Relaxed surfaces of FeSbSn2O8 (Cmmm)

Miller indices refer to the conventional cell with roughly a = 6.6 Å, b = 6.7 Å, c = 6.3 Å. A slab's termination, or an adsorbate's site, needn't be the most stable one. Unless it was free, the lattice is the bulk crystal's, which may come from another functional.

A (010) slab (8 Fe, 64 O, 8 Sb and 16 Sn atoms), relaxed in r2SCAN+U:
96
Lattice="9.1485 0 0 0.4621 9.1368 0 0 0 26.8112" pbc="T T F"
O 8.03 1.176 7.058
O 5.923 3.391 7.057
O 3.686 5.744 7.057
O 1.58 7.96 7.058
Fe -0.001 -0.001 8.054
Fe 4.805 4.568 8.054
O 5.476 0.857 8.233
Sb 6.976 2.283 8.221
O 8.476 3.709 8.234
O 1.133 5.426 8.233
Sb 2.633 6.852 8.221
O 4.133 8.278 8.234
O 1.477 1.405 8.272
O 3.326 3.162 8.272
O 6.283 5.973 8.272
O 8.131 7.731 8.272
Sn 3.469 1.161 8.565
Sn 1.334 3.406 8.565
Sn 8.275 5.729 8.565
Sn 6.14 7.975 8.565
O 7.997 1.209 9.599
O 5.954 3.357 9.599
O 3.654 5.777 9.599
O 1.611 7.926 9.599
O 3.531 1.097 10.554
O 1.274 3.471 10.554
O 8.336 5.665 10.554
O 6.079 8.04 10.554
Sn 8.082 1.121 11.616
Sn 5.871 3.447 11.616
Sn 3.739 5.689 11.616
Sn 1.528 8.015 11.616
O 0.966 0.918 11.706
O 3.839 3.649 11.706
O 5.771 5.487 11.706
O 8.644 8.218 11.706
O 6.013 1.368 11.757
O 7.94 3.2 11.757
O 1.67 5.936 11.757
O 3.597 7.769 11.757
Sb 4.574 0 11.859
Fe 2.402 2.284 11.879
Sb 0.231 4.568 11.859
Fe 7.208 6.852 11.879
O 3.513 1.115 13.09
O 1.291 3.453 13.09
O 8.319 5.684 13.09
O 6.097 8.021 13.09
O 8.038 1.169 13.721
O 5.917 3.4 13.721
O 3.695 5.737 13.721
O 1.573 7.969 13.721
Fe 0 0 14.932
Fe 4.806 4.569 14.932
Sb 6.977 2.284 14.952
Sb 2.634 6.853 14.952
O 5.538 0.916 15.054
O 1.437 1.366 15.105
O 3.369 3.203 15.105
O 8.416 3.653 15.055
O 1.195 5.485 15.054
O 6.242 5.934 15.105
O 8.175 7.772 15.105
O 4.073 8.221 15.055
Sn 3.469 1.163 15.195
Sn 1.337 3.406 15.195
Sn 8.274 5.732 15.195
Sn 6.142 7.974 15.195
O 8.02 1.188 16.257
O 5.934 3.381 16.257
O 3.677 5.756 16.257
O 1.591 7.95 16.257
O 3.554 1.075 17.212
O 1.253 3.495 17.212
O 8.359 5.644 17.212
O 6.059 8.064 17.212
Sn 8.082 1.123 18.246
Sn 5.873 3.446 18.246
Sn 3.739 5.692 18.246
Sn 1.53 8.015 18.246
O 0.925 0.88 18.539
O 3.882 3.691 18.539
O 5.731 5.448 18.539
O 8.687 8.259 18.539
Sb 4.575 0.001 18.591
O 6.075 1.427 18.578
O 7.881 3.143 18.577
Sb 0.232 4.569 18.591
O 1.732 5.995 18.578
O 3.537 7.712 18.577
Fe 2.403 2.285 18.757
Fe 7.209 6.853 18.757
O 3.522 1.109 19.754
O 1.285 3.461 19.754
O 8.327 5.677 19.754
O 6.09 8.03 19.754

A (100) slab (8 Fe, 64 O, 8 Sb and 16 Sn atoms), relaxed in r2SCAN+U:
96
Lattice="9.1735 0 0 0.5107 9.1592 0 0 0 26.8728" pbc="T T F"
O 2.421 2.289 7.022
O 7.263 6.869 7.022
O 4.587 0 7.071
O 0.256 4.58 7.071
Sn 3.493 1.156 8.223
Sn 1.349 3.423 8.223
Sn 8.335 5.736 8.223
Sn 6.191 8.003 8.223
O 7.179 0.344 8.364
O 8.941 2.01 8.363
O 5.074 2.569 8.364
O 6.836 4.235 8.363
O 2.848 4.923 8.364
O 4.609 6.59 8.363
O 0.743 7.149 8.364
O 2.505 8.815 8.363
Sb 7.007 2.289 8.616
Sb 2.676 6.869 8.616
Fe 0 0 8.655
Fe 4.842 4.58 8.655
O 4.586 0 9.712
O 2.421 2.289 9.674
O 0.255 4.579 9.712
O 7.263 6.869 9.674
O 0 0 10.535
O 7.008 2.29 10.545
O 4.842 4.58 10.535
O 2.676 6.869 10.545
Fe 2.421 2.29 11.61
Fe 7.263 6.869 11.61
Sb 4.587 0 11.663
O 2.607 0.232 11.75
O 4.466 1.989 11.75
O 0.376 2.59 11.75
O 2.234 4.348 11.75
Sb 0.255 4.58 11.663
O 7.449 4.811 11.75
O 9.308 6.569 11.75
O 5.219 7.17 11.75
O 7.077 8.927 11.75
Sn 8.111 1.123 11.907
Sn 5.904 3.456 11.907
Sn 3.78 5.703 11.907
Sn 1.573 8.036 11.907
O 0 0 13.19
O 7.008 2.29 13.181
O 4.842 4.58 13.19
O 2.676 6.869 13.181
O 4.587 0 13.692
O 2.421 2.29 13.683
O 0.255 4.58 13.692
O 7.263 6.869 13.683
Sn 3.483 1.167 14.966
Sn 1.359 3.413 14.966
Sn 8.326 5.746 14.966
Sn 6.201 7.993 14.966
O 7.129 0.301 15.123
O 8.987 2.058 15.123
O 5.029 2.522 15.123
O 6.887 4.279 15.123
O 2.798 4.88 15.123
O 4.656 6.638 15.123
O 0.697 7.101 15.123
O 2.555 8.859 15.123
Sb 7.008 2.29 15.21
Sb 2.676 6.87 15.21
Fe 0 0 15.263
Fe 4.842 4.58 15.263
O 4.587 0 16.328
O 2.421 2.29 16.338
O 0.255 4.58 16.328
O 7.263 6.869 16.338
O 0 0 17.199
O 7.008 2.29 17.161
O 4.842 4.58 17.199
O 2.677 6.87 17.161
Fe 2.421 2.289 18.217
Fe 7.263 6.869 18.217
Sb 4.587 0 18.257
Sb 0.256 4.58 18.257
O 2.654 0.28 18.51
O 4.415 1.946 18.509
O 0.427 2.634 18.51
O 2.189 4.3 18.509
O 7.496 4.859 18.51
O 9.257 6.526 18.509
O 5.269 7.214 18.51
O 7.031 8.88 18.509
Sn 8.102 1.134 18.65
Sn 5.914 3.446 18.65
Sn 3.77 5.713 18.65
Sn 1.583 8.026 18.65
O 7.007 2.289 19.802
O 2.676 6.869 19.802
O 0 0 19.85
O 4.842 4.58 19.85

A (110) slab (6 Fe, 48 O, 6 Sb and 12 Sn atoms), relaxed in r2SCAN+U with the first 24 atoms held:
72
Lattice="7.8631 0 0 -2.2432 7.5364 0 0 0 27.8632" pbc="T T F"
O 7.081 1.673 11.84
O 4.637 3.496 11.84
O 2.028 5.442 11.84
O -0.416 7.264 11.84
Sb 5.322 1.865 12.734
Fe 2.795 3.749 12.734
Sb 0.269 5.633 12.734
Fe 5.605 7.517 12.734
O 6.007 0.233 13.628
O 3.563 2.056 13.628
O 0.954 4.001 13.628
O -1.49 5.824 13.628
O 0.825 1.106 14.146
O 3.635 4.875 14.146
O 6.165 2.995 14.151
O 1.112 6.763 14.151
Sn 2.623 0.93 15.084
Sn 0.144 2.779 15.084
Sn 5.433 4.699 15.084
Sn 2.954 6.547 15.084
O 4.465 0.715 16.017
O 1.941 2.603 16.023
O -0.589 4.483 16.017
O 4.751 6.371 16.023
O 6.955 1.504 7.049
O 4.511 3.327 7.049
O 1.902 5.273 7.049
O -0.542 7.095 7.049
Fe 0.096 0.129 7.961
Sb 5.354 1.908 8.05
Fe 2.906 3.898 7.961
Sb 0.301 5.676 8.05
O 5.922 0.149 8.84
O 3.507 1.95 8.84
O 0.869 3.918 8.84
O -1.546 5.718 8.84
O 0.815 1.093 9.46
O 6.137 2.958 9.503
O 3.625 4.861 9.46
O 1.084 6.726 9.503
Sn 2.639 0.949 10.382
Sn 0.156 2.8 10.382
Sn 5.449 4.717 10.382
Sn 2.966 6.568 10.382
O 4.481 0.737 11.316
O 1.955 2.622 11.315
O -0.572 4.505 11.316
O 4.765 6.39 11.315
O 7.075 1.658 16.555
O 4.624 3.486 16.555
O 2.022 5.426 16.555
O -0.43 7.254 16.555
Sb 5.305 1.842 17.434
Fe 2.785 3.734 17.442
Sb 0.252 5.61 17.434
Fe 5.595 7.502 17.442
O 5.969 0.178 18.297
O 3.52 2.003 18.297
O 0.916 3.946 18.297
O -1.533 5.772 18.297
O 6.072 2.871 18.926
O 1.019 6.639 18.926
O 0.744 0.998 18.955
O 3.554 4.766 18.956
Sn 2.655 0.959 19.808
Sn 0.162 2.818 19.808
Sn 5.465 4.727 19.808
Sn 2.972 6.586 19.808
O 1.812 2.43 20.845
O 4.622 6.199 20.844
O 4.244 0.419 20.87
O -0.809 4.187 20.87

A (130) slab (10 Fe, 80 O, 10 Sb and 20 Sn atoms), relaxed in r2SCAN+U with the first 48 atoms held:
120
Lattice="10.489 0 0 0 12.6069 0 0 0 25.3811" pbc="T T F"
Fe 6.287 0 10.72
Sb 6.287 3.152 10.72
Fe 6.287 6.303 10.72
Sb 6.287 9.455 10.72
O 8.175 0 11.353
O 8.182 3.152 11.355
O 8.175 6.303 11.353
O 8.182 9.455 11.355
O 2.487 1.627 11.625
O 2.487 4.676 11.625
O 2.487 7.931 11.625
O 2.487 10.98 11.625
Sn 9.43 1.546 11.773
Sn 9.43 4.757 11.773
Sn 9.43 7.85 11.773
Sn 9.43 11.061 11.773
O 5.884 1.627 11.922
O 5.884 4.676 11.922
O 5.884 7.931 11.922
O 5.884 10.98 11.922
O 0.196 0 12.194
O 0.189 3.152 12.192
O 0.196 6.303 12.194
O 0.189 9.455 12.192
Fe 2.085 0 12.827
Sb 2.085 3.152 12.827
Fe 2.085 6.303 12.827
Sb 2.085 9.455 12.827
O 3.973 0 13.459
O 3.98 3.152 13.462
O 3.973 6.303 13.459
O 3.98 9.455 13.462
O 8.774 1.627 13.732
O 8.774 4.676 13.732
O 8.774 7.931 13.732
O 8.774 10.98 13.732
Sn 5.228 1.546 13.88
Sn 5.228 4.757 13.88
Sn 5.228 7.85 13.88
Sn 5.228 11.061 13.88
O 1.682 1.627 14.028
O 1.682 4.676 14.028
O 1.682 7.931 14.028
O 1.682 10.98 14.028
O 6.483 0 14.3
O 6.476 3.152 14.298
O 6.483 6.303 14.3
O 6.476 9.455 14.298
O 6.221 3.152 6.845
O 6.221 9.455 6.845
O 6.07 0 6.997
O 6.07 6.303 6.997
O 0.381 1.631 7.419
O 0.381 4.673 7.419
O 0.381 7.934 7.419
O 0.381 10.976 7.419
Sn 7.197 1.558 7.549
Sn 7.197 4.746 7.549
Sn 7.197 7.861 7.549
Sn 7.197 11.049 7.549
O 8.536 0 7.795
O 8.536 6.303 7.795
O 8.529 3.152 7.921
O 8.529 9.455 7.921
Fe 10.477 0 8.324
Fe 10.477 6.303 8.324
Sb 10.437 3.152 8.517
Sb 10.437 9.455 8.517
O 2.004 0 9.037
O 2.05 3.152 9.048
O 2.004 6.303 9.037
O 2.05 9.455 9.048
O 6.622 1.62 9.519
O 6.622 4.684 9.519
O 6.622 7.923 9.519
O 6.622 10.987 9.519
Sn 3.08 1.547 9.706
Sn 3.08 4.756 9.706
Sn 3.08 7.851 9.706
Sn 3.08 11.06 9.706
O 10.147 1.651 9.857
O 10.147 4.653 9.857
O 10.147 7.954 9.857
O 10.147 10.956 9.857
O 4.385 0 9.999
O 4.394 3.152 9.967
O 4.385 6.303 9.999
O 4.394 9.455 9.967
Sb 8.332 3.152 14.987
Sb 8.332 9.455 14.987
Fe 8.261 0 15.142
Fe 8.261 6.303 15.142
O 10.284 0 15.788
O 4.505 1.64 15.815
O 10.319 3.152 15.803
O 4.505 4.663 15.815
O 10.284 6.303 15.788
O 4.505 7.944 15.815
O 10.319 9.455 15.803
O 4.505 10.966 15.815
Sn 1.05 1.549 15.919
Sn 1.05 4.754 15.919
Sn 1.05 7.852 15.919
Sn 1.05 11.058 15.919
O 8.003 1.635 16.143
O 8.003 4.669 16.143
O 8.003 7.938 16.143
O 8.003 10.972 16.143
O 2.198 0 16.661
O 2.181 3.152 16.684
O 2.198 6.303 16.661
O 2.181 9.455 16.684
Sb 4.158 3.152 17.083
Sb 4.158 9.455 17.083
Fe 4.103 0 17.223
Fe 4.103 6.303 17.223
O 4.155 1.621 18.263
O 4.155 4.682 18.263
O 4.155 7.925 18.263
O 4.155 10.986 18.263
